Relaxed crystal structures

BiMnF6 (C2/m), relaxed in r2SCAN+U+rVV10:
{"group": "C2/m", "cell": {"a": 6.191, "b": 6.101, "c": 5.639, "beta": 109.92}, "sites": [["Bi", "2a", 0, 0, 0], ["Mn", "2d", 0, 0.5, 0.5], ["F", "4i", 0.2003, 0, 0.4661], ["F", "8j", 0.1018, 0.2951, 0.7962]]}

BiMnF6 (P21/m), relaxed in r2SCAN+U+rVV10:
{"group": "P2_1/m", "cell": {"a": 6.233, "b": 7.49, "c": 4.628, "beta": 106.07}, "sites": [["Bi", "2e", 0.4193, 0.25, 0.6195], ["Mn", "2a", 0, 0, 0], ["F", "4f", 0.3004, 0.9505, 0.2977], ["F", "4f", 0.1505, 0.0653, 0.736], ["F", "2e", 0.0316, 0.25, 0.1586], ["F", "2e", 0.5171, 0.25, 0.0957]]}

BiMnF6 (P21/m), relaxed in r2SCAN+U+rVV10:
{"group": "P2_1/m", "cell": {"a": 30.156, "b": 7.232, "c": 4.762, "beta": 93.12}, "sites": [["Bi", "2e", 0.2632, 0.25, 0.49], ["Bi", "2e", 0.3086, 0.75, 0.3978], ["Bi", "2e", 0.3681, 0.25, 0.9327], ["Bi", "2e", 0.4182, 0.75, 0.0057], ["Bi", "2e", 0.4745, 0.25, 0.5318], ["Mn", "2a", 0, 0, 0], ["Mn", "4f", 0.0928, -0.0001, 0.5323], ["Mn", "4f", 0.185, -0.0059, 0.0588], ["F", "4f", 0.0593, 0.9393, 0.2161], ["F", "4f", 0.0334, 0.0612, 0.7066], ["F", "4f", 0.1518, 0.9364, 0.3543], ["F", "4f", 0.1257, 0.0623, 0.8508], ["F", "4f", 0.2448, 0.9561, 0.2809], ["F", "4f", 0.2154, 0.0623, 0.7631], ["F", "4f", 0.3214, 0.0599, 0.5671], ["F", "4f", 0.36, 0.944, 0.0973], ["F", "4f", 0.4284, 0.0629, 0.8418], ["F", "4f", 0.4639, 0.9383, 0.3569], ["F", "2e", 0.0033, 0.25, 0.1346], ["F", "2e", 0.0965, 0.25, 0.3998], ["F", "2e", 0.0891, 0.75, 0.6651], ["F", "2e", 0.1908, 0.25, 0.2089], ["F", "2e", 0.18, 0.75, 0.9114], ["F", "2e", 0.2925, 0.25, 0.0573], ["F", "2e", 0.2866, 0.75, 0.8069], ["F", "2e", 0.4004, 0.25, 0.3543], ["F", "2e", 0.3814, 0.75, 0.5824], ["F", "2e", 0.5063, 0.25, 0.1185]]}

MnF3 (Pnma), relaxed in r2SCAN+U+rVV10:
{"group": "Pnma", "cell": {"a": 5.482, "b": 7.297, "c": 5.012}, "sites": [["Mn", "4a", 0, 0, 0], ["F", "4c", 0.0144, 0.25, 0.1172], ["F", "8d", 0.3162, 0.9446, 0.2075]]}

BiMnF6 (P-1), relaxed in r2SCAN+U+rVV10:
{"group": "P-1", "cell": {"a": 7.966, "b": 7.782, "c": 6.86, "alpha": 92.33, "beta": 100.87, "gamma": 89.89}, "sites": [["Bi", "2i", 0.8195, 0.1305, 0.8304], ["Bi", "2i", 0.8102, 0.6085, 0.8076], ["Mn", "2i", 0.717, 0.3769, 0.3007], ["Mn", "2i", 0.72, 0.8757, 0.2952], ["F", "2i", 0.0015, 0.3729, 0.893], ["F", "2i", -0.0312, 0.8737, 0.8794], ["F", "2i", 0.744, 0.3388, 0.6106], ["F", "2i", 0.7087, 0.4168, -0.006], ["F", "2i", 0.9516, 0.3798, 0.3446], ["F", "2i", 0.4853, 0.3704, 0.288], ["F", "2i", 0.7324, 0.9299, 0.5667], ["F", "2i", 0.7045, 0.8189, 0.0261], ["F", "2i", 0.9589, 0.8798, 0.3383], ["F", "2i", 0.4876, 0.8786, 0.2535], ["F", "2i", 0.7214, 0.6127, 0.3798], ["F", "2i", 0.7152, 0.1417, 0.2202]]}

BiMnF6 (P-1), relaxed in r2SCAN+U+rVV10:
{"group": "P-1", "cell": {"a": 7.403, "b": 7.675, "c": 8.721, "alpha": 75.97, "beta": 65.29, "gamma": 90.9}, "sites": [["Bi", "2i", 0.7401, 0.8524, 0.5152], ["Bi", "2i", 0.7401, 0.3428, 0.5218], ["Mn", "1a", 0, 0, 0], ["Mn", "1c", 0, 0.5, 0], ["Mn", "1d", 0.5, 0, 0], ["Mn", "1e", 0.5, 0.5, 0], ["F", "2i", 0.2645, 0.0692, 0.937], ["F", "2i", 0.2405, 0.4271, 0.0476], ["F", "2i", 0.9358, 0.2643, 0.0141], ["F", "2i", 0.5749, 0.2444, 0.9548], ["F", "2i", 0.9526, 0.9406, 0.2345], ["F", "2i", 0.8408, 0.4559, 0.2467], ["F", "2i", 0.3552, 0.9735, 0.2447], ["F", "2i", 0.427, 0.4167, 0.2415], ["F", "2i", 0.9659, 0.1562, 0.4286], ["F", "2i", 0.629, 0.1365, 0.4207], ["F", "2i", 0.9292, 0.6283, 0.4458], ["F", "2i", 0.5988, 0.6631, 0.4225]]}

BiMnF6 (P21), relaxed in r2SCAN+U+rVV10:
{"group": "P2_1", "cell": {"a": 7.402, "b": 4.483, "c": 7.387, "beta": 122.02}, "sites": [["Bi", "2a", 0.3195, 0.889, 0.7222], ["Mn", "2a", 0.853, -0.0023, 0.7726], ["F", "2a", 0.9312, 0.2413, 0.0485], ["F", "2a", 0.7976, 0.742, 0.5113], ["F", "2a", 0.6485, 0.251, 0.5798], ["F", "2a", 0.05, 0.1869, 0.7256], ["F", "2a", 0.6557, 0.8047, 0.8198], ["F", "2a", 0.4805, 0.2832, -0.1041]]}

BiMnF6 (P-1), relaxed in r2SCAN+U+rVV10:
{"group": "P-1", "cell": {"a": 5.367, "b": 5.131, "c": 8.664, "alpha": 89.59, "beta": 72.39, "gamma": 90.83}, "sites": [["Bi", "2i", 0.3188, 0.9587, 0.3523], ["Mn", "1a", 0, 0, 0], ["Mn", "1e", 0.5, 0.5, 0], ["F", "2i", 1.0219, 1.0538, 0.2045], ["F", "2i", 0.2997, 0.543, 0.2123], ["F", "2i", 0.3709, 0.8053, 0.9367], ["F", "2i", 0.2118, 0.2908, -0.0755], ["F", "2i", 0.0605, 0.2302, 0.516], ["F", "2i", 0.5895, 0.2303, 0.4483]]}

BiMnF6 (P21/c), relaxed in r2SCAN+U+rVV10:
{"group": "P2_1/c", "cell": {"a": 7.794, "b": 7.967, "c": 13.593, "beta": 92.9}, "sites": [["Bi", "4e", 0.1335, 0.8465, 0.916], ["Bi", "4e", 0.6093, 0.8369, 0.9063], ["Mn", "4e", 0.3752, 0.6735, 0.1509], ["Mn", "4e", 0.874, 0.6731, 0.1492], ["F", "4e", 0.3737, 0.0192, 0.9483], ["F", "4e", 0.872, 0.9771, 0.945], ["F", "4e", 0.3364, 0.6774, 0.3052], ["F", "4e", 0.413, 0.7068, 0.9963], ["F", "4e", 0.3796, 0.903, 0.168], ["F", "4e", 0.3683, 0.4437, 0.149], ["F", "4e", 0.9296, 0.6712, 0.2845], ["F", "4e", 0.8082, 0.6851, 0.0159], ["F", "4e", 0.8822, 0.9061, 0.1623], ["F", "4e", 0.882, 0.4454, 0.1404], ["F", "4e", 0.6106, 0.6679, 0.1897], ["F", "4e", 0.1403, 0.6835, 0.1091]]}

BiMnF6 (P-1), relaxed in r2SCAN+U+rVV10:
{"group": "P-1", "cell": {"a": 7.891, "b": 7.819, "c": 7.896, "alpha": 60.86, "beta": 99.54, "gamma": 89.48}, "sites": [["Bi", "2i", 0.815, 0.242, 0.8159], ["Bi", "2i", 0.8185, 0.7385, 0.8137], ["Mn", "2i", 0.7212, 0.2191, 0.3057], ["Mn", "2i", 0.725, 0.7205, 0.3028], ["F", "2i", 0.0053, 0.4345, 0.8781], ["F", "2i", 1.0067, 0.9277, 0.8896], ["F", "2i", 0.7343, 0.0617, 0.6174], ["F", "2i", 0.7197, 0.3646, 0.9948], ["F", "2i", 0.9644, 0.1931, 0.3579], ["F", "2i", 0.4832, 0.2465, 0.2565], ["F", "2i", 0.7338, 0.5815, 0.5853], ["F", "2i", 0.7214, 0.8538, 0.0256], ["F", "2i", 0.9615, 0.6967, 0.3579], ["F", "2i", 0.4908, 0.7445, 0.2582], ["F", "2i", 0.7202, 0.4489, 0.3207], ["F", "2i", 0.7194, -0.0237, 0.3163]]}

BiMnF6 (P-1), relaxed in r2SCAN+U+rVV10:
{"group": "P-1", "cell": {"a": 7.681, "b": 7.772, "c": 7.817, "alpha": 104.38, "beta": 104.26, "gamma": 104.74}, "sites": [["Bi", "2i", 0.2427, 0.2141, 0.0925], ["Bi", "2i", 0.2514, 0.7068, 0.0965], ["Mn", "2i", 0.2685, 0.351, 0.635], ["Mn", "2i", 0.2753, 0.8532, 0.6382], ["F", "2i", 0.0197, 0.7556, 0.5088], ["F", "2i", 0.0648, 0.4242, 0.1338], ["F", "2i", 0.0703, 0.9265, 0.1338], ["F", "2i", 0.2107, 0.396, 0.8637], ["F", "2i", 0.2207, 0.8943, 0.8639], ["F", "2i", 0.2706, 0.1177, 0.6419], ["F", "2i", 0.2742, 0.5882, 0.6365], ["F", "2i", 0.3145, 0.3015, 0.4055], ["F", "2i", 0.326, 0.8128, 0.4139], ["F", "2i", 0.4343, 0.5398, 0.2218], ["F", "2i", 0.4599, 0.0462, 0.2307], ["F", "2i", 0.4999, 0.7461, 0.9986]]}
